Relaxed crystal structures

EuY3S4 (Pmmm), relaxed in r2SCAN:
{"group": "Pmmm", "cell": {"a": 3.949, "b": 5.596, "c": 7.917}, "sites": [["Eu", "1a", 0, 0, 0], ["Y", "1c", 0, 0, 0.5], ["Y", "2t", 0.5, 0.5, 0.2538], ["S", "1e", 0, 0.5, 0], ["S", "1g", 0, 0.5, 0.5], ["S", "2s", 0.5, 0, 0.2586]]}

EuZrS3 (Pnma), relaxed in r2SCAN:
{"group": "Pnma", "cell": {"a": 7.152, "b": 9.69, "c": 6.62}, "sites": [["Eu", "4c", 0.0924, 0.25, 0.9674], ["Zr", "4b", 0, 0, 0.5], ["S", "4c", 0.4734, 0.25, 0.114], ["S", "8d", 0.308, 0.0571, 0.6837]]}

La2EuS4 (I-42d), relaxed in r2SCAN:
{"group": "I-42d", "cell": {"a": 8.769, "c": 8.729}, "sites": [["Eu", "4a", 0, 0, 0], ["La", "8d", 0.6294, 0.25, 0.125], ["S", "16e", 0.0739, 0.8238, 0.3039]]}

EuNb3S6 (P6322), relaxed in r2SCAN:
{"group": "P6_322", "cell": {"a": 5.834, "c": 14.583}, "sites": [["Eu", "2c", "1/3", "2/3", 0.25], ["Nb", "2a", 0, 0, 0], ["Nb", "4f", "1/3", "2/3", 1.0003], ["S", "12i", 0.3333, 0.0034, 0.3933]]}

EuZr4S5 (R-3m), relaxed in r2SCAN:
{"group": "R-3m", "cell": {"a": 3.786, "c": 46.404}, "sites": [["Eu", "3a", 0, 0, 0], ["Zr", "6c", 0, 0, 0.2034], ["Zr", "6c", 0, 0, 0.407], ["S", "6c", 0, 0, 0.1029], ["S", "6c", 0, 0, 0.2936], ["S", "3b", 0, 0, 0.5]]}

EuZr4S5 (P-6m2), relaxed in r2SCAN:
{"group": "P-6m2", "cell": {"a": 3.545, "c": 17.379}, "sites": [["Eu", "1e", "2/3", "1/3", 0], ["Zr", "2h", "1/3", "2/3", 0.205], ["Zr", "2h", "1/3", "2/3", 0.4017], ["S", "2g", 0, 0, 0.1132], ["S", "2g", 0, 0, 0.3046], ["S", "1b", 0, 0, 0.5]]}

EuNb4S5 (P-6m2), relaxed in r2SCAN:
{"group": "P-6m2", "cell": {"a": 3.372, "c": 17.372}, "sites": [["Eu", "1e", "2/3", "1/3", 0], ["Nb", "2h", "1/3", "2/3", 0.218], ["Nb", "2h", "1/3", "2/3", 0.4054], ["S", "2g", 0, 0, 0.1275], ["S", "2g", 0, 0, 0.311], ["S", "1b", 0, 0, 0.5]]}

EuSc4S5 (R-3m), relaxed in r2SCAN:
{"group": "R-3m", "cell": {"a": 3.754, "c": 46.422}, "sites": [["Eu", "3a", 0, 0, 0], ["Sc", "6c", 0, 0, 0.1986], ["Sc", "6c", 0, 0, 0.4046], ["S", "6c", 0, 0, 0.1031], ["S", "6c", 0, 0, 0.2934], ["S", "3b", 0, 0, 0.5]]}

EuZr4S5 (P63/mmc), relaxed in r2SCAN:
{"group": "P6_3/mmc", "cell": {"a": 3.554, "c": 34.556}, "sites": [["Eu", "2a", 0, 0, 0], ["Zr", "4f", "1/3", "2/3", 0.6019], ["Zr", "4f", "1/3", "2/3", 0.7007], ["S", "4f", "1/3", "2/3", 0.056], ["S", "4f", "1/3", "2/3", 0.152], ["S", "2c", "1/3", "2/3", 0.25]]}

LiEuS2 (R-3m), relaxed in r2SCAN:
{"group": "R-3m", "cell": {"a": 4.035, "c": 18.223}, "sites": [["Eu", "3a", 0, 0, 0], ["Li", "3b", 0, 0, 0.5], ["S", "6c", 0, 0, 0.2488]]}
